Relaxed surfaces of WAs2 (C2/m)

Miller indices refer to the conventional cell with roughly a = 9.1 Å, b = 3.3 Å, c = 7.7 Å, beta = 119.4°. A slab's termination, or an adsorbate's site, needn't be the most stable one. Unless it was free, the lattice is the bulk crystal's, which may come from another functional.

A (111) slab (20 As and 10 W atoms), relaxed in r2SCAN:
30
Lattice="4.835 0 0 -2.4466 8.0602 0 0 0 26.1474" pbc="T T F"
As -1.945 6.491 7.161
W 4.293 0.743 7.721
As 1.88 1.753 7.786
As -0.597 3.351 7.782
As 0.44 6.596 8.134
W 1.88 4.399 8.312
As 4.431 0.203 10.032
W 3.116 2.441 10.09
As 3.092 5.162 10.411
As 0.711 3.472 10.451
W 0.71 6.163 10.849
As 1.847 0.326 10.927
As 3.294 1.995 12.604
W 1.962 4.199 12.683
As -0.413 5.252 13.088
As 1.96 6.9 13.059
As 0.699 2.097 13.544
W -0.415 7.953 13.464
As 2.147 3.766 15.221
W 0.837 5.989 15.299
As 3.283 0.62 15.696
As -1.545 6.99 15.737
W 0.878 1.651 16.057
As -0.438 3.889 16.116
W -0.333 7.753 17.835
As 1.107 5.556 18.014
As 4.59 0.741 18.366
As 2.114 2.339 18.361
W -0.299 3.349 18.426
As -1.342 5.661 18.986

A (110) slab (20 As and 10 W atoms), relaxed in r2SCAN:
30
Lattice="4.835 0 0 -1.2862 6.8452 0 0 0 29.5671" pbc="T T F"
As 0.453 0.99 7.485
As 4.055 4.122 7.975
W 3.049 1.824 8.328
As 1.607 3.886 8.898
W 2.991 6.169 9.185
As 1.881 0.057 9.81
As 4.275 1.726 10.519
W 1.913 2.484 11.23
As 3.158 4.736 11.243
As 0.564 4.492 12.14
W 1.832 6.755 12.164
As 0.753 0.712 12.939
As 3.124 2.294 13.542
W 0.755 3.089 14.312
As 2.005 5.355 14.328
As -0.584 5.099 15.239
W 1.953 0.521 15.255
As 4.419 1.316 16.025
As 1.955 2.898 16.629
W -0.411 3.699 17.403
As 0.857 5.963 17.427
W 0.794 1.126 18.337
As 3.098 5.718 18.324
As 3.268 1.884 19.048
As 0.827 3.552 19.757
W 3.266 4.285 20.382
As -0.186 6.569 20.669
W 4.493 1.785 21.239
As 2.202 6.332 21.592
As 2.255 2.619 22.082

A (20-3) slab (40 As and 20 W atoms), relaxed in r2SCAN:
60
Lattice="6.6996 0 0 -1.6749 11.9016 0 0 0 28.5377" pbc="T T F"
As 0 6.263 7.275
As 3.349 6.283 7.303
As -0.002 2.78 7.987
As 3.351 2.788 7.986
W 1.671 4.878 8.518
W 5.028 4.874 8.519
As 1.676 10.012 9.672
As 5.024 10.031 9.693
W 1.675 2.408 9.98
W 5.024 2.405 9.985
As 1.674 6.852 10.293
As 5.025 6.855 10.293
As -0.002 4.312 10.507
As 3.351 4.305 10.512
As 0.001 0.5 10.745
As 3.348 0.493 10.726
W 0.002 8.678 11.123
W 3.347 8.677 11.127
W 0 6.121 12.407
W 3.349 6.12 12.405
As 1.673 2.208 12.475
As 5.026 2.199 12.482
As 0.009 10.54 12.927
As 3.341 10.548 12.926
As 1.673 8.077 13.035
As 5.026 8.073 13.034
As 5.025 4.446 13.45
W 0.009 0.585 13.521
W 3.339 0.586 13.502
As 1.674 4.452 13.451
W 5.03 9.913 14.95
As 0 6.037 15.013
As 3.349 6.038 15.012
W 1.669 9.908 14.96
As 0.008 2.421 15.438
As 3.34 2.42 15.438
As 0.01 11.862 15.541
As 3.339 11.851 15.533
As -0.002 8.285 15.994
As 3.351 8.288 15.99
W 1.675 4.369 16.065
W 5.023 4.368 16.056
W 5.023 1.813 17.336
W 1.674 1.801 17.373
As 1.673 9.957 17.72
As 5.025 9.981 17.685
As 5.023 6.15 17.929
As 1.675 6.172 17.986
As 0.002 3.639 18.175
As 3.345 3.636 18.177
W -0.069 8.046 18.491
W 3.416 8.047 18.489
As -0.014 0.447 18.771
As 3.361 0.445 18.766
W -0.076 5.666 19.963
W 3.423 5.667 19.963
As 1.675 8.173 20.405
As 5.023 7.67 20.55
As 5.024 4.101 20.997
As 1.674 6.048 21.756

A (10-2) slab (48 As and 24 W atoms), relaxed in r2SCAN:
72
Lattice="6.6996 0 0 0 15.8536 0 0 0 28.819" pbc="T T F"
As 0.004 4.415 7.087
As 3.353 6.538 7.588
As 3.354 3.022 8.551
As 0.003 2.525 8.769
W 1.748 5.091 8.792
W 4.956 5.091 8.791
As 1.686 10.449 9.152
As 5.02 10.462 9.164
As 1.668 7.334 10.227
As 5.039 7.336 10.223
W 1.737 2.974 10.636
W 4.973 2.973 10.64
W 0.005 9.291 10.622
W 3.354 9.302 10.648
As 0.003 4.907 10.824
As 3.356 4.93 10.883
As 0.002 14.564 11.038
As 3.356 14.552 11.032
As 0.007 1.225 11.7
As 3.354 1.216 11.739
As 0.004 11.534 12.075
As 3.355 11.532 12.086
W 0.004 6.999 12.437
W 3.355 7.008 12.441
W 1.679 13.444 12.622
W 5.029 13.442 12.635
As 1.666 9.023 12.689
As 5.042 9.021 12.689
As 1.677 3.135 13.149
As 5.03 3.13 13.155
As 1.681 5.511 13.737
As 5.028 5.506 13.736
As 1.674 15.576 14.096
As 5.034 15.582 14.095
W 1.671 11.124 14.307
W 5.037 11.124 14.31
W 0.012 1.707 14.44
W 3.347 1.707 14.437
As 0.01 13.109 14.65
As 3.349 13.102 14.651
As 0.003 7.32 15.011
As 3.355 7.325 15.01
As 0.006 9.696 15.598
As 3.353 9.701 15.591
As 0.017 3.81 16.058
As 3.342 3.81 16.058
W 0.004 15.241 16.124
W 3.354 15.243 16.11
W 1.681 5.831 16.31
W 5.027 5.823 16.304
As 1.68 1.297 16.673
As 5.028 1.298 16.66
As 1.677 11.605 17.047
As 5.03 11.616 17.007
As 1.681 14.121 17.708
As 5.027 14.133 17.713
As 1.681 7.924 17.922
As 5.028 7.9 17.863
W 1.68 3.54 18.126
W 5.03 3.532 18.098
W 3.411 9.858 18.106
W 6.646 9.857 18.11
As 0.014 5.494 18.524
As 3.347 5.493 18.526
As 3.363 2.381 19.593
As 6.698 2.393 19.603
W 3.427 7.742 19.955
W 6.636 7.742 19.955
As 1.681 10.305 19.978
As 5.029 9.81 20.194
As 5.031 6.305 21.168
As 1.68 8.417 21.66

A (10-2) slab (72 As and 36 W atoms), relaxed in r2SCAN:
108
Lattice="6.6996 0 0 0 15.8536 0 0 0 34.5855" pbc="T T F"
As 0 4.47 7.117
As 3.35 6.611 7.63
As 3.35 3.09 8.567
As 0 2.568 8.788
W 1.746 5.153 8.816
W 4.953 5.153 8.816
As 1.684 10.5 9.215
As 5.015 10.506 9.22
As 1.665 7.391 10.257
As 5.034 7.39 10.259
W 1.734 3.017 10.651
W 4.966 3.017 10.651
W 0 9.328 10.671
W 3.35 9.331 10.701
As 0 4.954 10.848
As 3.35 4.978 10.912
As 0 14.589 11.075
As 3.35 14.573 11.054
As 3.35 1.234 11.745
As 0 1.252 11.717
As 0 11.575 12.127
As 3.35 11.571 12.141
W 0 7.034 12.492
W 3.35 7.044 12.503
As 1.662 9.051 12.746
As 5.037 9.051 12.747
W 1.677 13.477 12.685
W 5.023 13.477 12.686
As 1.673 3.161 13.156
As 5.026 3.161 13.157
As 1.678 5.528 13.77
As 5.021 5.527 13.771
As 1.673 15.599 14.179
As 5.027 15.599 14.179
W 0.001 1.716 14.431
W 3.349 1.706 14.422
W 1.67 11.137 14.368
W 5.029 11.137 14.367
As 0.001 13.173 14.679
As 3.349 13.175 14.678
As 0 7.305 15.062
As 3.35 7.315 15.059
As 0 9.675 15.659
As 3.35 9.681 15.656
As 0 3.837 16.102
As 3.35 3.819 16.112
W 1.686 5.829 16.344
W 5.014 5.829 16.343
W 0.001 15.284 16.334
W 3.349 15.284 16.332
As 1.674 1.436 16.575
As 5.026 1.435 16.576
As 1.673 11.43 16.954
As 5.026 11.431 16.953
As 1.673 13.797 17.632
As 5.026 13.797 17.631
As 1.674 7.939 18.009
As 5.026 7.939 18.009
W 1.685 3.545 18.242
W 5.014 3.545 18.241
W 0 9.944 18.251
W 3.35 9.944 18.253
As 0 5.538 18.484
As 3.35 5.556 18.473
As 3.35 15.547 18.929
As 0 15.553 18.926
As 0 2.069 19.524
As 3.35 2.06 19.526
As -0.001 12.055 19.906
As 3.35 12.053 19.907
W 0 7.659 20.155
W 3.35 7.669 20.163
W 1.67 14.091 20.218
W 5.029 14.091 20.217
As 1.673 9.629 20.406
As 5.027 9.629 20.406
As 1.678 3.847 20.815
As 5.021 3.846 20.815
As 1.673 6.214 21.429
As 5.026 6.213 21.429
As 1.663 0.323 21.839
As 5.037 0.323 21.84
W 1.677 11.752 21.899
W 5.023 11.752 21.901
W 0 2.341 22.093
W 3.35 2.33 22.082
As 3.35 13.656 22.445
As 0 13.652 22.459
As 3.35 8.14 22.84
As 0 8.123 22.869
As 0 10.64 23.511
As 3.349 10.655 23.531
As 0 4.421 23.736
As 3.35 4.396 23.674
W 0 0.047 23.914
W 3.35 0.043 23.885
W 1.734 6.358 23.934
W 4.966 6.358 23.934
As 1.665 1.984 24.327
As 5.035 1.983 24.329
As 1.684 14.728 25.37
As 5.015 14.734 25.375
W 1.745 4.223 25.769
W 4.955 4.223 25.769
As 0 6.807 25.797
As 3.35 6.286 26.018
As 3.35 2.77 26.958
As 0 4.908 27.469

A (001) slab (16 As and 8 W atoms), relaxed in r2SCAN with the first 8 atoms held:
24
Lattice="4.835 0 0 2.3208 6.2848 0 0 0 28.1772" pbc="T T F"
W 4.25 0.216 12.299
W 5.41 3.358 12.299
As 4.058 2.072 14.089
As 5.219 5.215 14.089
As 1.811 2.902 14.52
As 2.972 6.044 14.52
W 5.294 1.616 16.31
W 6.455 4.758 16.31
As 4.511 0.059 7.392
As 1.868 1.147 7.863
As 3.081 4.157 7.9
W 1.88 2.877 9.763
W 3.011 6.035 9.766
As 4.31 2.016 10.159
As 5.441 5.101 10.178
As 1.839 1.107 11.705
As 2.996 4.252 11.705
As 2.881 0.725 16.878
As 4.042 3.864 16.894
As 2.762 6.137 18.435
As 1.516 3.002 18.666
W 3.986 2.036 18.775
W 5.215 5.289 18.787
As 3.235 0.587 20.628

A (20-5) slab (56 As and 28 W atoms), relaxed in r2SCAN:
84
Lattice="6.6996 0 0 -1.6749 20.0541 0 0 0 28.8115" pbc="T T F"
As 3.346 4.428 7.312
As -0.004 6.703 7.696
As -0.002 3.176 8.883
W 1.581 5.252 8.929
W 5.111 5.25 8.928
As 5.028 10.693 8.875
As 1.671 10.799 8.956
As 3.346 2.683 9.158
As 1.688 7.586 10.191
As 5.008 7.585 10.187
As 0.006 14.729 10.226
As 3.344 14.767 10.246
W -0.004 9.593 10.409
W 3.348 9.579 10.391
W 1.612 3.283 10.969
W 5.084 3.283 10.966
As 3.348 5.225 10.967
As -0.002 5.254 11.045
As -0.005 11.883 11.696
As 3.353 11.884 11.689
W 1.673 13.87 11.912
W 5.023 13.872 11.887
As 1.675 19.131 11.914
As 5.024 19.105 11.897
As -0.002 1.634 12.228
As 3.349 1.649 12.2
W 3.345 7.449 12.408
W 0.004 7.456 12.405
As 1.688 9.486 12.475
As 5.01 9.492 12.466
As 1.675 16.244 13.048
As 5.024 16.242 13.036
As 5.022 3.669 13.448
As 1.675 3.664 13.454
W -0.003 18.149 13.508
W 3.352 18.15 13.51
As 1.674 6.083 13.834
As 5.025 6.088 13.83
W 1.68 11.746 13.906
W 5.02 11.749 13.909
As -0.009 13.756 13.991
As 3.358 13.754 13.995
As 1.683 0.342 14.773
As 5.015 0.345 14.77
W 3.353 2.349 14.855
W -0.006 2.353 14.859
As 0 8.016 14.93
As 3.349 8.011 14.935
As -0.001 10.434 15.311
As 3.351 10.429 15.316
W 0.002 16.004 15.257
W 3.347 16.003 15.255
As 1.675 17.911 15.728
As 5.024 17.908 15.718
As -0.013 4.613 16.288
As 3.364 4.606 16.299
W 1.67 6.642 16.36
W 5.029 6.649 16.357
As 1.676 12.465 16.536
As 5.024 12.449 16.565
W 0.001 0.228 16.853
W 3.35 0.227 16.877
As 1.674 15.048 16.868
As 5.024 15.022 16.851
As 1.68 2.216 17.068
As 5.02 2.215 17.076
As 1.677 8.844 17.72
As 5.026 8.873 17.798
W 0.062 10.816 17.795
W 3.289 10.816 17.799
W 1.679 4.505 18.355
W 5.025 4.52 18.374
As -0.007 19.424 18.539
As 3.354 19.387 18.519
As -0.014 6.512 18.573
As 3.366 6.513 18.578
As 5.027 11.416 19.606
As 0.003 3.293 19.803
W 0.094 8.846 19.836
W 3.263 8.849 19.837
As 3.346 3.413 19.895
As 1.676 10.922 19.881
As 1.678 7.396 21.069
As 5.028 9.671 21.452

A (10-3) slab (72 As and 36 W atoms), relaxed in r2SCAN:
108
Lattice="6.6996 0 0 0 24.375 0 0 0 29.9872" pbc="T T F"
As 3.346 4.435 7.479
As 6.696 6.921 7.939
As 1.685 10.876 8.759
As 5.007 10.876 8.76
W 1.562 5.293 9.048
W 5.13 5.293 9.048
As 6.696 3.227 9.119
As 3.346 2.754 9.414
As 6.696 15.073 9.843
As 3.346 15.297 10.009
As 1.699 7.639 10.179
As 4.992 7.638 10.18
W 3.346 9.648 10.207
W 6.696 9.651 10.193
As 1.674 19.242 10.995
As 5.017 19.248 10.998
As 3.346 5.368 11.061
W 1.604 3.426 11.195
W 5.087 3.426 11.195
As 6.696 5.396 11.19
As 3.346 12.038 11.346
As 6.696 12.014 11.365
W 1.662 14.054 11.434
W 5.03 14.054 11.433
As 1.681 9.694 12.288
As 5.011 9.695 12.287
W 3.346 7.666 12.414
W 6.696 7.669 12.397
As 6.696 23.628 12.367
As 3.346 23.672 12.393
As 6.696 1.843 12.533
As 3.346 1.88 12.523
As 1.669 16.407 12.6
As 5.024 16.407 12.6
W 3.346 18.411 12.691
W 6.696 18.406 12.673
As 3.346 14.061 13.513
As 6.696 14.081 13.488
W 1.676 12.019 13.551
W 5.016 12.019 13.551
As 1.673 3.949 13.651
As 5.019 3.949 13.651
As 3.346 20.84 13.701
As 6.696 20.837 13.685
As 1.671 6.382 13.902
As 5.021 6.382 13.902
W 1.666 22.775 14.038
W 5.026 22.775 14.037
W 3.346 16.409 14.811
W 6.696 16.413 14.815
As 1.665 18.422 14.779
As 5.027 18.422 14.779
As 3.346 8.355 14.885
As 6.696 8.361 14.877
W 3.346 2.725 15.133
W 6.696 2.729 15.137
As 3.346 10.777 15.071
As 6.696 10.783 15.063
As 1.677 0.716 15.169
As 5.015 0.716 15.17
W 1.676 20.738 15.911
W 5.017 20.738 15.911
As 1.671 12.756 16.046
As 5.021 12.756 16.046
As 6.696 22.673 16.247
As 1.67 15.189 16.297
As 5.022 15.189 16.297
As 3.346 22.676 16.263
As 6.696 5.077 16.435
W 1.666 7.119 16.398
W 5.026 7.119 16.398
As 3.346 5.058 16.46
W 3.346 0.732 17.276
W 6.696 0.727 17.258
As 1.674 2.731 17.348
As 5.018 2.731 17.348
As 3.346 17.296 17.415
As 6.696 17.257 17.427
W 6.696 11.472 17.535
W 3.346 11.469 17.552
As 6.696 19.84 17.555
As 3.346 19.886 17.582
As 1.661 9.443 17.661
As 5.031 9.443 17.661
W 1.68 5.083 18.516
W 5.012 5.084 18.515
As 3.346 7.124 18.583
As 6.696 7.1 18.602
As 3.346 13.742 18.758
W 1.738 15.712 18.753
W 4.954 15.712 18.753
As 6.696 13.77 18.888
As 1.668 24.265 18.95
As 5.024 24.271 18.953
W 6.696 9.49 19.742
W 3.346 9.487 19.755
As 1.643 11.499 19.769
As 5.049 11.499 19.769
As 6.696 3.84 19.939
As 3.346 4.064 20.105
As 6.696 16.385 20.533
As 3.346 15.911 20.829
W 1.781 13.845 20.9
W 4.911 13.845 20.901
As 1.658 8.259 21.186
As 5.035 8.263 21.19
As 3.346 12.216 22.01
As 6.696 14.704 22.469

A (001) slab (8 As and 4 W atoms), relaxed in r2SCAN:
12
Lattice="3.3498 0 0 -1.6749 4.5356 0 0 0 27.7454" pbc="T T F"
As 1.675 1.679 7.607
W 0 0.744 9.267
As 0 3.308 9.75
As 1.675 1.314 11.251
W 1.675 3.894 11.871
As 0 3.091 13.653
As 0 0.692 14.092
W 0 4.425 15.874
As 1.675 2.469 16.494
As 0 0.475 17.995
W 0 3.039 18.479
As 1.675 2.104 20.138

A (112) slab (24 As and 12 W atoms), relaxed in r2SCAN:
36
Lattice="4.835 0 0 1.228 10.1404 0 0 0 26.359" pbc="T T F"
As 0.954 7.362 7.269
As 4.198 4.246 7.714
As 1.871 2.604 8.107
W 1.812 5.233 8.152
W 4.297 1.676 8.301
As 1.854 9.477 8.371
As 4.178 9.835 9.322
As 3.112 6.665 9.79
W 5.564 7.702 9.988
W 3.156 3.942 10.193
As 0.706 5.03 10.38
As 4.464 1.764 10.681
As 1.873 2.119 11.536
As 1.939 9.022 11.87
W 4.386 10.106 12.022
W 1.964 6.339 12.272
As 4.406 7.439 12.384
As 3.297 4.183 12.727
As 0.697 4.506 13.632
As 4.423 1.25 13.975
W 2.03 2.35 14.087
W 5.671 8.724 14.337
As 3.282 9.807 14.489
As 2.121 6.571 14.823
As 4.365 6.925 15.678
As 3.288 3.659 15.979
W 0.838 4.747 16.166
W 3.265 0.987 16.371
As 0.881 2.024 16.569
As 5.879 8.994 17.037
As 3.367 9.352 17.988
W 4.532 7.013 18.057
W 2.182 3.456 18.207
As 2.123 6.085 18.252
As 4.631 4.443 18.645
As 3.039 1.327 19.09

A (011) slab (28 As and 14 W atoms), relaxed in r2SCAN:
42
Lattice="8.4067 0 0 4.3245 8.1009 0 0 0 25.4251" pbc="T T F"
As 9.886 6.567 7.152
As 5.968 7.5 7.84
W 7.779 5.593 8.283
As 5.309 4.869 8.615
W 12.033 6.88 8.592
As 2.774 2.645 8.655
As 10.269 5.022 9.031
As 7.514 3.15 9.151
W 0.773 1.066 9.592
W 5.006 2.643 9.967
As 6.605 0.515 10.085
As 8.276 6.644 10.371
As 3.205 0.868 10.509
As 4.832 6.87 10.844
W 6.536 4.853 11.053
W 10.663 6.331 11.387
As 3.914 4.21 11.646
As 1.196 2.217 11.831
As 8.896 4.542 12.057
As 6.195 2.548 12.301
W 7.853 0.457 12.543
W 3.582 1.912 12.883
As 9.565 7.922 13.124
As 6.864 5.927 13.368
As 1.833 0.151 13.594
As 3.439 6.26 13.779
W 5.097 4.139 14.038
W 9.224 5.617 14.372
As 2.521 3.599 14.581
As 8.23 1.501 14.916
As 7.484 3.826 15.054
As 4.83 1.854 15.34
W 10.754 7.827 15.458
W 2.256 1.303 15.833
As 8.246 7.32 16.274
As 5.491 5.448 16.394
W 3.727 3.59 16.833
As 10.45 5.601 16.81
As 4.58 7.825 16.77
W 7.98 4.877 17.142
As 9.792 2.97 17.585
As 5.874 3.903 18.273
